Relaxed point defects in AcNiSn (Pnma)

Each is one defect in a periodic cell, named by the atoms that it adds and removes. Nearby atoms may have rearranged, and its site needn't be the most stable one. Unless it was free, the lattice is the bulk crystal's, which may come from another functional.

One Ac vacancy (Ac15Ni16Sn16), relaxed in r2SCAN:
47
Lattice="-8.0484 0 7.4664 0 9.711 -7.4664 -16.0967 19.422 -14.9327" pbc="T T T"
Ni -13.504 25.499 -19.276
Ni -18.887 27.902 -18.137
Ac -15.909 25.432 -17.254
Sn -17.555 22.958 -15.628
Ni -14.741 23.033 -15.557
Ni -17.534 20.636 -14.326
Sn -14.735 20.636 -14.254
Ac -20.501 23.055 -13.606
Ac -12.342 18.298 -13.534
Ac -8.361 18.172 -12.807
Ac -16.352 18.407 -12.374
Sn -10.682 15.757 -12.011
Sn -18.857 20.636 -12.05
Ni -5.456 15.773 -11.81
Ni -18.887 23.081 -10.671
Ni -10.616 18.139 -10.633
Sn -21.636 23.116 -10.508
Sn -13.487 18.101 -10.434
Ac -7.86 15.839 -9.787
Ac -19.968 20.636 -9.001
Ac -11.702 15.695 -8.848
Sn -9.275 12.961 -8.587
Sn -17.324 18.6 -8.587
Ni -6.695 13.412 -8.156
Ni -14.744 18.149 -8.156
Sn -6.809 10.925 -7.072
Ni -9.578 10.925 -6.954
Ni -17.356 15.474 -6.765
Sn -14.678 15.647 -6.712
Ac -4.404 8.506 -6.14
Ac -12.342 13.263 -6.067
Ac -16.352 13.153 -4.908
Sn -2.633 6.092 -4.545
Sn -10.596 10.925 -4.503
Ni -5.523 10.925 -4.474
Ni -13.334 10.925 -4.407
Sn -5.539 8.444 -3.041
Sn -13.487 13.459 -2.967
Ac -7.822 10.925 -2.442
Ac -11.936 10.925 -1.539
Ac -3.654 6.154 -1.382
Sn -9.507 8.602 -0.696
Ni -6.693 8.528 -0.625
Ni -9.307 6.376 0.702
Sn -6.63 6.203 0.754
Ac -8.361 3.677 2.126
Ni -10.616 3.711 4.299

One Ni vacancy (Ac16Ni15Sn16), relaxed in r2SCAN:
47
Lattice="-8.0484 0 7.4664 0 9.711 -7.4664 -16.0967 19.422 -14.9327" pbc="T T T"
Ni -13.498 25.435 -19.237
Ni -18.747 27.903 -18.091
Ac -15.882 25.46 -17.207
Sn -17.553 23.013 -15.704
Ni -14.691 23.052 -15.515
Ni -17.556 20.636 -14.384
Sn -14.769 20.636 -14.225
Ac -20.391 23.036 -13.545
Ac -12.374 18.301 -13.403
Ac -16.405 18.166 -12.623
Sn -10.691 15.794 -11.959
Sn -18.679 20.636 -11.953
Ni -10.744 18.223 -10.631
Sn -21.56 23.077 -10.455
Sn -5.475 13.528 -10.36
Sn -13.524 18.032 -10.36
Ac -15.754 20.636 -9.871
Ac -7.834 15.812 -9.741
Ac -19.893 20.636 -8.887
Ac -11.764 15.705 -8.811
Sn -9.477 13.282 -8.235
Sn -17.525 18.279 -8.235
Ni -6.684 13.325 -8.032
Ni -14.732 18.235 -8.032
Ni -9.404 10.925 -6.912
Ni -17.451 15.766 -6.857
Sn -6.628 10.925 -6.729
Sn -14.627 15.755 -6.707
Ac -4.295 8.525 -6.079
Ac -12.374 13.259 -5.936
Ac -8.294 8.445 -5.156
Ac -16.405 13.394 -5.157
Sn -2.642 6.056 -4.492
Sn -10.452 10.925 -4.506
Ni -5.45 6.125 -4.305
Ni -5.389 10.925 -4.346
Ni -10.744 13.337 -3.165
Ni -18.747 13.369 -3.158
Sn -5.463 8.484 -2.989
Ac -7.756 10.925 -2.386
Ac -11.839 10.925 -1.526
Ac -3.716 6.145 -1.344
Sn -9.505 8.547 -0.771
Ni -6.642 8.509 -0.583
Ni -9.402 6.084 0.609
Sn -6.579 6.095 0.76
Ac -8.294 3.694 2.311

One Sn vacancy (Ac16Ni16Sn15), relaxed in r2SCAN:
47
Lattice="-8.0484 0 7.4664 0 9.711 -7.4664 -16.0967 19.422 -14.9327" pbc="T T T"
Ac -15.888 25.606 -17.361
Sn -17.608 23.107 -15.815
Ni -14.923 23.513 -15.646
Ac -12.43 18.227 -13.571
Ac -20.361 22.976 -13.469
Ac -16.279 18.36 -12.853
Ac -16.279 22.911 -12.853
Sn -10.594 15.762 -12.051
Sn -18.594 20.636 -11.913
Ni -13.375 15.8 -11.822
Ni -10.787 18.123 -10.701
Ni -18.623 18.194 -10.63
Sn -13.545 18.203 -10.483
Sn -21.556 23.072 -10.395
Ac -7.839 15.665 -9.895
Ac -15.849 20.636 -9.762
Ac -11.826 15.772 -8.904
Ac -19.738 20.636 -8.92
Ni -6.63 13.335 -8.056
Sn -9.48 13.371 -8.135
Sn -17.529 18.19 -8.135
Ni -14.679 18.226 -8.056
Ni -9.408 10.925 -6.874
Ni -17.389 15.728 -6.899
Sn -6.612 10.925 -6.726
Sn -14.675 15.932 -6.676
Ac -12.43 13.334 -6.104
Ac -4.265 8.585 -6.002
Ac -8.288 8.64 -5.008
Sn -2.546 6.088 -4.585
Sn -10.677 10.925 -4.55
Ni -5.327 6.05 -4.356
Ni -13.37 10.925 -4.184
Ni -5.643 10.925 -4.153
Ni -18.623 13.367 -3.163
Ni -10.787 13.437 -3.235
Sn -13.545 13.358 -3.016
Sn -5.46 8.489 -2.929
Ac -11.841 10.925 -1.508
Ac -3.777 6.078 -1.438
Sn -9.56 8.454 -0.883
Ni -6.875 8.048 -0.713
Ni -1.838 1.214 0.471
Ni -9.34 6.121 0.568
Sn -6.626 5.918 0.79
Ac -8.288 3.499 2.459
Ac -7.545 1.214 5.721
